Relaxed surfaces of NTi8Ga4 (P63/mmc)

Miller indices refer to the conventional cell with roughly a = 5.8 Å, c = 13.7 Å. A slab's termination, or an adsorbate's site, needn't be the most stable one. Unless it was free, the lattice is the bulk crystal's, which may come from another functional.

A (10-10) slab (16 Ga, 4 N and 32 Ti atoms), relaxed in r2SCAN:
52
Lattice="5.9146 0 0 0 13.5213 0 0 0 23.2404" pbc="T T F"
Ti 0 1.213 7.541
Ti 2.957 1.181 7.48
Ti 0 5.548 7.541
Ti 2.957 5.58 7.48
Ga 2.957 10.141 7.616
Ga 0 10.141 8.034
Ga 1.55 3.38 8.21
Ga 4.365 3.38 8.21
Ti 1.525 7.921 8.273
Ti 4.389 7.921 8.273
Ti 1.525 12.36 8.273
Ti 4.389 12.36 8.273
N 2.957 6.765 9.083
N 2.957 13.517 9.083
Ti 1.474 1.135 9.938
Ti 4.44 1.135 9.938
Ti 1.474 5.626 9.938
Ti 4.44 5.626 9.938
Ga 1.632 10.141 10.144
Ga 4.282 10.141 10.144
Ga 0 3.38 10.581
Ti 0 8.022 10.623
Ti 0 12.26 10.623
Ga 2.957 3.38 10.732
Ti 2.957 7.864 10.831
Ti 2.957 12.418 10.831
Ti 0 1.103 12.408
Ti 0 5.658 12.408
Ga 0 10.141 12.508
Ti 2.957 1.261 12.616
Ti 2.957 5.499 12.616
Ga 2.957 10.141 12.659
Ga 1.325 3.38 13.095
Ga 4.59 3.38 13.095
Ti 1.483 7.895 13.301
Ti 4.432 7.895 13.301
Ti 1.483 12.386 13.301
Ti 4.432 12.386 13.301
N 0 0.004 14.156
N 0 6.756 14.156
Ti 1.432 1.161 14.967
Ti 4.483 1.161 14.967
Ti 1.432 5.6 14.967
Ti 4.483 5.6 14.967
Ga 1.408 10.141 15.029
Ga 4.507 10.141 15.029
Ga 2.957 3.38 15.205
Ga 0 3.38 15.624
Ti 2.957 7.973 15.698
Ti 2.957 12.308 15.698
Ti 0 7.942 15.759
Ti 0 12.34 15.759

A (10-11) slab (24 Ga, 6 N and 48 Ti atoms, net moment 1.4 μB), relaxed in r2SCAN with the first 26 atoms held:
78
Lattice="5.9146 0 0 2.9573 14.459 0 0 0 28.2771" pbc="T T F"
Ti 4.434 8.252 12.14
Ti 7.395 8.252 12.14
Ti 5.915 10.686 12.148
Ti 2.957 10.703 12.156
Ti 5.915 3.153 12.95
Ga 1.47 5.553 12.939
Ga 4.444 5.553 12.939
Ti 2.957 3.171 12.955
N 5.915 9.015 13.343
Ti 2.957 0.418 13.736
Ti 5.915 0.4 13.731
Ga 4.444 12.477 13.746
Ga 7.385 12.477 13.746
Ti 2.957 7.327 14.529
Ti 5.915 7.344 14.537
Ti 4.434 9.778 14.546
Ti 7.395 9.778 14.546
Ti 1.477 2.247 15.342
Ti 4.437 2.247 15.342
Ga 2.957 4.641 15.348
Ga 5.915 4.644 15.339
N 2.957 0.878 15.738
Ga 2.957 11.571 16.137
Ga 5.915 11.575 16.128
Ti 4.434 13.969 16.133
Ti 7.395 13.969 16.133
Ti 4.421 10.017 7.466
Ti 7.408 10.017 7.466
Ti 2.957 12.448 7.492
Ti 5.915 12.426 7.57
Ti 5.915 4.957 8.215
Ti 2.957 4.953 8.327
Ga 4.445 7.273 8.294
Ga 7.385 7.273 8.294
N 2.957 10.814 8.598
Ti 2.957 2.161 8.952
Ti 5.915 2.207 8.998
Ga 4.408 14.268 9.006
Ga 7.422 14.268 9.006
Ti 5.915 9.184 9.65
Ti 2.957 9.123 9.757
Ti 4.426 11.57 9.834
Ti 7.404 11.57 9.834
Ti 1.454 4.088 10.494
Ti 4.461 4.088 10.494
Ga 2.957 6.433 10.649
Ga 5.915 6.471 10.584
N 5.915 2.697 10.956
Ti 1.498 1.337 11.346
Ti 4.417 1.337 11.346
Ga 2.957 13.41 11.347
Ga 5.915 13.419 11.285
Ti 2.957 8.834 16.925
Ti 1.467 6.402 16.979
Ti 4.448 6.402 16.979
Ti 5.915 8.887 17.036
Ga 1.498 3.708 17.739
Ga 4.417 3.708 17.739
Ti 2.957 1.311 17.751
Ti 5.915 1.324 17.768
N 2.957 7.177 18.178
Ga 4.342 10.729 18.348
Ga 7.488 10.729 18.348
Ti 5.915 12.986 18.593
Ti 2.957 13.093 18.567
Ti 2.957 5.51 19.302
Ti 5.915 5.491 19.308
Ti 4.406 8.016 19.297
Ti 7.423 8.016 19.298
Ga 2.958 2.902 20.039
Ga 5.915 2.878 20.038
Ti 1.449 0.442 20.057
Ti 4.466 0.442 20.057
Ga 5.915 9.981 20.431
Ga 2.957 9.904 20.678
N 2.957 13.606 20.721
Ti 4.412 12.209 20.798
Ti 7.417 12.209 20.798

A (10-12) slab (24 Ga, 6 N and 48 Ti atoms, net moment 5.9 μB), relaxed in r2SCAN with the first 26 atoms held:
78
Lattice="5.9146 0 0 0 16.9639 0 0 0 26.295" pbc="T T F"
Ti 0 16.29 11.442
Ti 2.957 16.274 11.433
Ti 0 2.187 11.47
Ti 2.957 2.172 11.461
Ga 1.487 4.477 12.128
Ga 4.428 4.477 12.128
Ti 1.477 7.292 12.124
Ti 4.437 7.292 12.124
Ti 0 9.638 12.831
Ti 2.957 9.624 12.819
Ga 0 12.446 12.805
Ga 2.957 12.441 12.812
Ti 1.48 0.626 13.5
Ti 4.434 0.626 13.5
N 2.957 7.684 13.493
Ti 1.48 14.742 13.486
Ti 4.434 14.742 13.486
N 0 16.166 13.493
Ga 0 2.922 14.181
Ga 2.957 2.927 14.173
Ti 0 5.73 14.155
Ti 2.957 5.744 14.167
Ti 1.477 8.076 14.862
Ti 4.437 8.076 14.862
Ga 1.487 10.891 14.858
Ga 4.428 10.891 14.858
Ti 0 2.451 7.414
Ti 2.957 2.43 7.491
Ti 0 5.212 7.496
Ti 2.957 5.258 7.502
Ti 1.431 10.311 8.141
Ti 4.484 10.311 8.141
Ga 1.455 7.442 8.178
Ga 4.459 7.442 8.178
Ti 0 12.705 8.744
Ga 0 15.474 8.743
Ti 2.957 12.673 8.768
Ga 2.957 15.473 8.754
Ti 1.467 0.866 9.37
Ti 4.448 0.866 9.37
Ti 1.505 3.771 9.391
Ti 4.41 3.771 9.391
N 0 10.812 9.435
N 2.957 2.299 9.453
Ti 2.957 8.919 9.986
Ga 2.957 6.039 10.147
Ti 0 8.839 10.103
Ga 0 5.988 10.171
Ti 1.481 11.2 10.796
Ti 4.434 11.2 10.796
Ga 1.465 13.995 10.773
Ga 4.45 13.995 10.773
Ti 0 16.015 15.541
Ti 0 13.156 15.559
Ti 2.957 13.178 15.566
Ti 2.957 15.982 15.57
Ga 1.476 1.331 16.225
Ga 4.438 1.331 16.225
Ti 1.502 4.108 16.203
Ti 4.413 4.108 16.203
Ti 0 6.426 16.804
Ga 0 9.504 16.801
Ti 2.957 6.442 16.908
Ga 2.957 9.482 16.859
Ti 1.481 11.711 17.494
Ti 4.434 11.711 17.494
Ti 1.513 14.501 17.523
Ti 4.402 14.501 17.523
N 0 4.509 17.551
N 2.957 13.063 17.789
Ti 0 2.636 18.24
Ti 2.957 2.625 18.247
Ga 0 16.872 18.197
Ga 2.957 16.851 18.191
Ga 1.429 7.93 18.51
Ga 4.486 7.93 18.51
Ti 1.483 5.021 18.817
Ti 4.432 5.021 18.817

A (0001) slab (8 Ga, 2 N and 16 Ti atoms, net moment 3.7 μB), relaxed in r2SCAN with the first 9 atoms held:
26
Lattice="5.9146 0 0 -2.9573 5.1222 0 0 0 25.9989" pbc="T T F"
Ga 1.47 0.849 11.888
Ga 4.444 0.849 11.888
Ga 0 3.415 11.888
Ga 2.957 3.424 11.888
Ti 0 1.709 14.129
Ti 2.957 1.707 14.111
Ti -1.477 4.268 14.129
Ti 1.477 4.268 14.129
N 0 0 15.269
Ti 1.463 0.845 7.425
Ti 4.451 0.845 7.425
Ti 0 3.415 7.372
Ti 2.957 3.433 7.425
N 0 0 8.544
Ti 0 1.722 9.65
Ti 2.957 1.707 9.634
Ti -1.466 4.261 9.65
Ti 1.466 4.261 9.65
Ti 1.475 0.851 16.411
Ti 4.44 0.851 16.411
Ti 0 3.415 16.403
Ti 2.957 3.419 16.411
Ga 0 1.719 18.619
Ga -1.468 4.263 18.619
Ga 1.468 4.263 18.619
Ga 2.957 1.707 18.676
